Relaxed surfaces of Li3Cr3TiO8 (R-3m)

Miller indices refer to the conventional cell with roughly a = 5.9 Å, c = 14.8 Å. A slab's termination, or an adsorbate's site, needn't be the most stable one. Unless it was free, the lattice is the bulk crystal's, which may come from another functional.

A (01-12) slab (6 Cr, 6 Li, 16 O and 2 Ti atoms), relaxed in r2SCAN+U with the first 15 atoms held:
30
Lattice="5.8239 0 0 0 5.9027 0 0 0 21.1461" pbc="T T F"
O 1.426 1.461 8.272
O 4.412 1.468 8.3
Ti 0.012 0.13 8.361
Cr 2.924 0.13 8.361
Li 0.003 3.081 8.361
O 4.412 4.694 8.422
O 1.426 4.701 8.45
O 5.815 0.061 10.31
O 2.899 0.059 10.362
Li 1.464 1.635 10.442
Li 4.376 1.641 10.432
Cr 4.355 4.591 10.421
O 5.811 3.217 10.513
Cr 1.443 4.588 10.454
O 2.903 3.214 10.565
O 2.907 2.905 6.038
O 5.815 2.948 6.306
O 2.901 0.242 6.399
O 5.815 0.266 6.409
Cr 1.472 1.666 6.361
Cr 4.332 1.668 6.39
Li 1.528 4.375 6.36
Li 4.301 4.375 6.351
Ti 2.918 3.064 12.422
O 1.505 4.468 12.439
O 4.333 4.465 12.404
Li 2.906 0.202 12.529
Cr 0.005 3.129 12.451
O 1.512 1.876 12.585
O 4.321 1.883 12.613

A (01-12) slab (6 Cr, 6 Li, 16 O and 2 Ti atoms), relaxed in r2SCAN+U with the first 7 atoms held:
30
Lattice="5.8239 0 0 0 5.9027 0 0 0 21.1461" pbc="T T F"
O 4.321 1.883 6.036
Li 2.906 0.202 6.119
O 1.512 1.876 6.064
Cr 0.005 3.129 6.197
Ti 2.918 3.064 6.227
O 1.505 4.468 6.209
O 4.333 4.465 6.244
O 2.904 3.203 8.097
O 5.81 3.217 8.119
Li 1.43 1.586 8.163
Li 4.41 1.588 8.166
Cr 1.442 4.602 8.174
Cr 4.355 4.604 8.21
O 2.899 0.061 8.267
O 5.816 0.064 8.364
O 1.434 4.696 10.2
O 4.406 4.689 10.23
Cr 2.925 0.143 10.271
O 1.429 1.465 10.344
O 4.415 1.471 10.32
Li 0.003 3.06 10.274
Ti 0.011 0.07 10.357
O 2.901 0.259 12.236
Cr 4.328 1.685 12.229
O 5.816 0.279 12.261
Cr 1.479 1.685 12.256
O 5.817 2.961 12.323
Li 1.562 4.374 12.287
Li 4.287 4.372 12.297
O 2.909 2.924 12.587

A (01-12) slab with H added as an adsorbate (6 Cr, 1 H, 6 Li, 16 O and 2 Ti atoms, net moment 1 μB), relaxed in r2SCAN+U with the first 8 atoms held:
31
Lattice="5.8239 0 0 0 5.9027 0 0 0 21.1461" pbc="T T F"
O 2.907 2.905 6.036
O 5.815 2.948 6.304
Li 4.301 4.375 6.349
O 2.901 0.242 6.397
O 5.815 0.266 6.407
Cr 1.472 1.666 6.358
Cr 4.332 1.668 6.388
Li 1.528 4.375 6.357
Ti 0.012 0.08 8.322
O 1.436 1.465 8.282
O 4.407 1.477 8.308
Li 5.811 3.072 8.336
Cr 2.927 0.134 8.357
O 1.437 4.693 8.421
O 4.409 4.691 8.434
O 5.82 0.071 10.289
O 2.899 0.071 10.381
Li 1.529 1.703 10.358
Li 4.339 1.676 10.374
Cr 1.457 4.587 10.438
O 5.822 3.198 10.513
Cr 4.351 4.598 10.457
O 2.912 3.231 10.573
Cr 0.11 3.119 12.432
O 1.48 4.493 12.405
Li 2.402 0.214 12.473
O 4.43 4.41 12.452
O 4.525 1.715 12.631
Ti 2.954 3.109 12.558
H 4.896 0.826 12.724
O 1.54 1.859 12.693

A (01-12) slab with H added as an adsorbate (6 Cr, 1 H, 6 Li, 16 O and 2 Ti atoms, net moment 1 μB), relaxed in r2SCAN+U with the first 7 atoms held:
31
Lattice="5.8239 0 0 0 5.9027 0 0 0 21.1461" pbc="T T F"
O 4.321 1.883 6.036
Li 2.906 0.202 6.119
O 1.512 1.876 6.064
Cr 0.005 3.129 6.197
Ti 2.918 3.064 6.227
O 1.505 4.468 6.209
O 4.333 4.465 6.244
Li 1.404 1.535 8.089
O 2.91 3.199 8.095
O 5.809 3.211 8.12
Li 4.394 1.57 8.174
Cr 1.444 4.595 8.19
Cr 4.356 4.605 8.209
O 2.893 0.065 8.265
O 0.009 0.045 8.363
Li 5.765 3.014 10.121
O 4.442 1.456 10.234
O 1.432 4.711 10.203
O 4.396 4.678 10.241
Cr 2.926 0.16 10.256
Ti 5.778 0.136 10.382
O 1.411 1.488 10.428
Li 4.086 4.311 12.184
Li 1.616 4.43 12.181
O 2.882 0.148 12.252
O 0.046 0.191 12.314
Cr 1.547 1.577 12.337
Cr 4.309 1.53 12.573
O 2.838 2.875 12.72
O 0.011 2.966 12.651
H 0.096 3.303 13.551

A (01-12) slab with H added as an adsorbate (6 Cr, 1 H, 6 Li, 16 O and 2 Ti atoms, net moment 1 μB), relaxed in r2SCAN+U with the first 7 atoms held:
31
Lattice="5.8239 0 0 0 5.9027 0 0 0 21.1461" pbc="T T F"
O 4.321 1.883 6.036
Li 2.906 0.202 6.119
O 1.512 1.876 6.064
Cr 0.005 3.129 6.197
Ti 2.918 3.064 6.227
O 1.505 4.468 6.209
O 4.333 4.465 6.244
Li 4.438 1.546 8.092
O 2.902 3.199 8.095
O 5.816 3.216 8.119
Li 1.455 1.582 8.179
Cr 1.446 4.607 8.17
Cr 4.357 4.6 8.223
O 2.909 0.066 8.26
O 5.803 0.05 8.359
Li 0.069 3.025 10.122
O 1.453 4.687 10.208
O 4.413 4.715 10.23
Cr 2.929 0.168 10.254
O 1.398 1.456 10.25
Ti 0.07 0.143 10.369
O 4.433 1.509 10.375
Li 1.78 4.302 12.142
O 2.926 0.155 12.238
Li 4.246 4.466 12.21
O 5.753 0.204 12.298
Cr 4.249 1.596 12.286
Cr 1.495 1.524 12.594
O 5.799 2.961 12.629
O 2.973 2.879 12.738
H 5.719 3.294 13.531

A (01-12) slab with H added as an adsorbate (6 Cr, 1 H, 6 Li, 16 O and 2 Ti atoms, net moment 1 μB), relaxed in r2SCAN+U with the first 8 atoms held:
31
Lattice="5.8239 0 0 0 5.9027 0 0 0 21.1461" pbc="T T F"
O 2.907 2.905 6.036
O 5.815 2.948 6.304
Li 4.301 4.375 6.349
O 2.901 0.242 6.397
O 5.815 0.266 6.407
Cr 1.472 1.666 6.358
Cr 4.332 1.668 6.388
Li 1.528 4.375 6.357
Ti 0.002 0.084 8.318
O 1.43 1.461 8.282
O 4.406 1.48 8.309
Li 0.005 3.059 8.343
Cr 2.927 0.137 8.358
O 1.436 4.689 8.433
O 4.405 4.686 8.411
O 5.802 0.058 10.282
O 2.907 0.063 10.374
Li 4.376 1.653 10.416
Cr 1.444 4.603 10.426
Cr 4.328 4.565 10.431
Li 1.522 1.647 10.466
O 5.807 3.199 10.517
O 2.855 3.247 10.6
Cr 5.803 3.057 12.445
O 4.377 4.426 12.414
O 1.383 4.583 12.445
Li 3.505 0.176 12.522
O 4.419 1.784 12.638
Ti 2.951 2.973 12.592
O 1.467 1.86 12.669
H 1.014 5.429 12.755

A (01-12) slab with H added as an adsorbate (6 Cr, 1 H, 6 Li, 16 O and 2 Ti atoms, net moment 1 μB), relaxed in r2SCAN+U with the first 7 atoms held:
31
Lattice="5.8239 0 0 0 5.9027 0 0 0 21.1461" pbc="T T F"
O 4.321 1.883 6.036
Li 2.906 0.202 6.119
O 1.512 1.876 6.064
Cr 0.005 3.129 6.197
Ti 2.918 3.064 6.227
O 1.505 4.468 6.209
O 4.333 4.465 6.244
Li 1.429 1.577 8.116
O 2.911 3.197 8.099
O 5.809 3.217 8.118
Li 4.374 1.605 8.181
Cr 1.45 4.592 8.193
Cr 4.352 4.599 8.209
O 0.011 0.057 8.331
O 2.895 0.058 8.278
O 4.425 1.468 10.225
O 1.424 4.723 10.203
O 4.408 4.699 10.241
Cr 2.918 0.157 10.294
Ti 5.77 0.168 10.273
Li 5.768 3.066 10.309
O 1.432 1.494 10.403
Li 4.441 4.425 12.249
Li 1.435 4.497 12.209
O 0.033 0.196 12.274
O 2.862 0.235 12.285
Cr 1.393 1.607 12.307
O 0.026 2.95 12.437
Cr 4.379 1.583 12.521
O 2.872 2.998 12.819
H 2.807 3.154 13.769

A (01-12) slab with H added as an adsorbate (6 Cr, 1 H, 6 Li, 16 O and 2 Ti atoms, net moment 1 μB), relaxed in r2SCAN+U with the first 7 atoms held:
31
Lattice="5.8239 0 0 0 5.9027 0 0 0 21.1461" pbc="T T F"
O 4.321 1.883 6.036
Li 2.906 0.202 6.119
O 1.512 1.876 6.064
Cr 0.005 3.129 6.197
Ti 2.918 3.064 6.227
O 1.505 4.468 6.209
O 4.333 4.465 6.244
Li 4.411 1.582 8.114
O 2.901 3.198 8.101
O 5.814 3.218 8.117
Li 1.469 1.605 8.185
Cr 1.451 4.597 8.175
Cr 4.351 4.595 8.224
O 2.907 0.057 8.275
O 5.802 0.057 8.33
O 1.414 1.466 10.222
O 1.438 4.703 10.219
O 4.419 4.729 10.224
Ti 0.078 0.174 10.266
Cr 2.933 0.165 10.294
Li 0.064 3.07 10.302
O 4.409 1.513 10.37
Li 1.426 4.428 12.228
Li 4.425 4.49 12.194
O 2.936 0.24 12.279
O 5.782 0.208 12.266
Cr 4.417 1.612 12.273
O 5.785 2.95 12.419
Cr 1.43 1.588 12.54
O 2.944 3.004 12.808
H 3.038 3.179 13.752

A (01-12) slab with H added as an adsorbate (6 Cr, 1 H, 6 Li, 16 O and 2 Ti atoms, net moment 1 μB), relaxed in r2SCAN+U with the first 7 atoms held:
31
Lattice="5.8239 0 0 0 5.9027 0 0 0 21.1461" pbc="T T F"
O 4.321 1.883 6.036
Li 2.906 0.202 6.119
O 1.512 1.876 6.064
Cr 0.005 3.129 6.197
Ti 2.918 3.064 6.227
O 1.505 4.468 6.209
O 4.333 4.465 6.244
O 2.904 3.198 8.105
O 5.814 3.227 8.114
Li 1.461 1.625 8.19
Li 4.375 1.621 8.16
Cr 1.461 4.596 8.176
Cr 4.344 4.598 8.22
O 2.907 0.065 8.267
O 5.805 0.064 8.325
Ti 0.061 0.177 10.207
O 1.389 1.46 10.227
O 1.435 4.719 10.208
O 4.408 4.744 10.218
Cr 2.927 0.191 10.303
O 4.445 1.496 10.379
Li 0.071 3.087 10.367
Li 1.631 4.273 12.138
Li 4.173 4.364 12.156
O 2.937 0.269 12.258
Cr 4.305 1.771 12.295
O 5.816 0.264 12.41
O 5.798 3.034 12.387
Cr 1.503 1.689 12.581
O 2.966 3 12.634
H 5.768 5.525 13.127

A (01-12) slab with H added as an adsorbate (6 Cr, 1 H, 6 Li, 16 O and 2 Ti atoms, net moment 1 μB), relaxed in r2SCAN+U with the first 7 atoms held:
31
Lattice="5.8239 0 0 0 5.9027 0 0 0 21.1461" pbc="T T F"
O 4.321 1.883 6.036
Li 2.906 0.202 6.119
O 1.512 1.876 6.064
Cr 0.005 3.129 6.197
Ti 2.918 3.064 6.227
O 1.505 4.468 6.209
O 4.333 4.465 6.244
Li 1.421 1.576 8.14
O 2.912 3.201 8.095
O 5.808 3.211 8.121
Li 4.407 1.586 8.172
Cr 1.435 4.594 8.19
Cr 4.365 4.602 8.208
O 0.009 0.051 8.348
O 2.891 0.058 8.288
Cr 2.921 0.13 10.235
O 4.404 1.439 10.213
Li 5.748 3.051 10.233
O 1.426 4.723 10.201
O 4.402 4.695 10.227
Ti 5.777 0.179 10.362
O 1.455 1.471 10.373
Li 4.314 4.182 12.105
Li 1.334 4.325 12.139
O 0.069 0.275 12.285
Cr 1.462 1.782 12.273
O 0.02 3.016 12.308
O 2.919 0.256 12.38
Cr 4.402 1.688 12.554
O 2.857 3.003 12.639
H 2.805 5.535 13.107

A (01-12) slab with H added as an adsorbate (6 Cr, 1 H, 6 Li, 16 O and 2 Ti atoms, net moment 1 μB), relaxed in r2SCAN+U with the first 7 atoms held:
31
Lattice="5.8239 0 0 0 5.9027 0 0 0 21.1461" pbc="T T F"
O 4.321 1.883 6.036
Li 2.906 0.202 6.119
O 1.512 1.876 6.064
Cr 0.005 3.129 6.197
Ti 2.918 3.064 6.227
O 1.505 4.468 6.209
O 4.333 4.465 6.244
Li 4.422 1.578 8.134
O 2.901 3.201 8.095
O 5.813 3.212 8.12
Li 1.438 1.588 8.178
Cr 1.437 4.6 8.173
Cr 4.364 4.597 8.222
O 2.909 0.057 8.289
O 5.802 0.051 8.349
Cr 2.928 0.132 10.24
O 1.435 1.429 10.219
Li 0.061 3.052 10.223
O 1.444 4.696 10.2
O 4.417 4.721 10.226
O 4.392 1.488 10.344
Ti 0.063 0.183 10.355
Li 1.538 4.137 12.042
Li 4.532 4.369 12.172
O 5.754 0.277 12.285
Cr 4.363 1.784 12.251
O 5.811 3.013 12.291
O 2.906 0.259 12.367
Cr 1.422 1.685 12.584
O 2.981 3.005 12.658
H 2.993 5.515 13.079

A (01-12) slab with H added as an adsorbate (6 Cr, 1 H, 6 Li, 16 O and 2 Ti atoms, net moment 1 μB), relaxed in r2SCAN+U with the first 7 atoms held:
31
Lattice="5.8239 0 0 0 5.9027 0 0 0 21.1461" pbc="T T F"
O 4.321 1.883 6.036
Li 2.906 0.202 6.119
O 1.512 1.876 6.064
Cr 0.005 3.129 6.197
Ti 2.918 3.064 6.227
O 1.505 4.468 6.209
O 4.333 4.465 6.244
O 2.898 0.06 8.124
Li 1.439 1.543 8.083
Li 4.401 1.559 8.103
O 2.903 3.207 8.101
O 5.809 3.223 8.125
Cr 1.45 4.612 8.173
Cr 4.341 4.62 8.211
O 5.82 0.095 8.407
Li 5.809 3.037 10.245
O 1.425 4.694 10.235
Cr 2.943 0.173 10.279
O 4.431 4.686 10.263
Ti 0.016 0.072 10.378
O 4.439 1.498 10.43
O 1.436 1.46 10.517
Li 1.519 4.292 12.215
Li 4.303 4.315 12.245
Cr 4.329 1.681 12.326
O 5.785 0.266 12.351
Cr 1.404 1.687 12.399
O 5.785 2.964 12.405
O 2.884 2.914 12.67
O 2.879 0.225 12.855
H 2.917 0.066 13.812

A (01-12) slab with H added as an adsorbate (6 Cr, 1 H, 6 Li, 16 O and 2 Ti atoms, net moment 1 μB), relaxed in r2SCAN+U with the first 8 atoms held:
31
Lattice="5.8239 0 0 0 5.9027 0 0 0 21.1461" pbc="T T F"
O 2.907 2.905 6.036
O 5.815 2.948 6.304
Li 4.301 4.375 6.349
O 2.901 0.242 6.397
O 5.815 0.266 6.407
Cr 1.472 1.666 6.358
Cr 4.332 1.668 6.388
Li 1.528 4.375 6.357
Ti 0 0.081 8.297
O 1.426 1.459 8.279
O 4.407 1.474 8.309
Cr 2.922 0.141 8.371
Li 0.002 3.062 8.376
O 1.438 4.696 8.439
O 4.399 4.698 8.418
O 5.813 0.059 10.294
O 2.898 0.039 10.382
Li 1.409 1.662 10.424
Li 4.476 1.672 10.387
O 5.817 3.227 10.382
Cr 1.408 4.584 10.426
Cr 4.365 4.563 10.435
O 2.874 3.192 10.581
Ti 2.984 2.976 12.439
Li 3.316 0.192 12.478
O 4.274 4.456 12.458
O 1.411 4.614 12.497
O 4.312 1.79 12.587
O 1.544 1.919 12.747
Cr 5.787 3.132 12.726
H 1.079 5.481 12.783

A (01-12) slab with H added as an adsorbate (6 Cr, 1 H, 6 Li, 16 O and 2 Ti atoms, net moment 1 μB), relaxed in r2SCAN+U with the first 8 atoms held:
31
Lattice="5.8239 0 0 0 5.9027 0 0 0 21.1461" pbc="T T F"
O 2.907 2.905 6.036
O 5.815 2.948 6.304
Li 4.301 4.375 6.349
O 2.901 0.242 6.397
O 5.815 0.266 6.407
Cr 1.472 1.666 6.358
Cr 4.332 1.668 6.388
Li 1.528 4.375 6.357
Ti 0.003 0.075 8.296
O 1.431 1.463 8.281
O 4.41 1.47 8.307
Cr 2.923 0.139 8.371
Li 5.809 3.067 8.366
O 1.437 4.701 8.426
O 4.402 4.698 8.426
O 0.006 0.062 10.3
O 2.896 0.039 10.381
Li 1.405 1.686 10.351
Li 4.465 1.669 10.383
O 0.003 3.217 10.368
Cr 1.422 4.567 10.422
Cr 4.395 4.579 10.453
O 2.917 3.17 10.559
Ti 2.89 3.13 12.405
O 1.565 4.474 12.441
Li 2.512 0.218 12.462
O 4.346 4.427 12.462
O 4.407 1.759 12.649
O 1.624 1.863 12.746
Cr 0.074 3.146 12.727
H 4.701 0.862 12.86
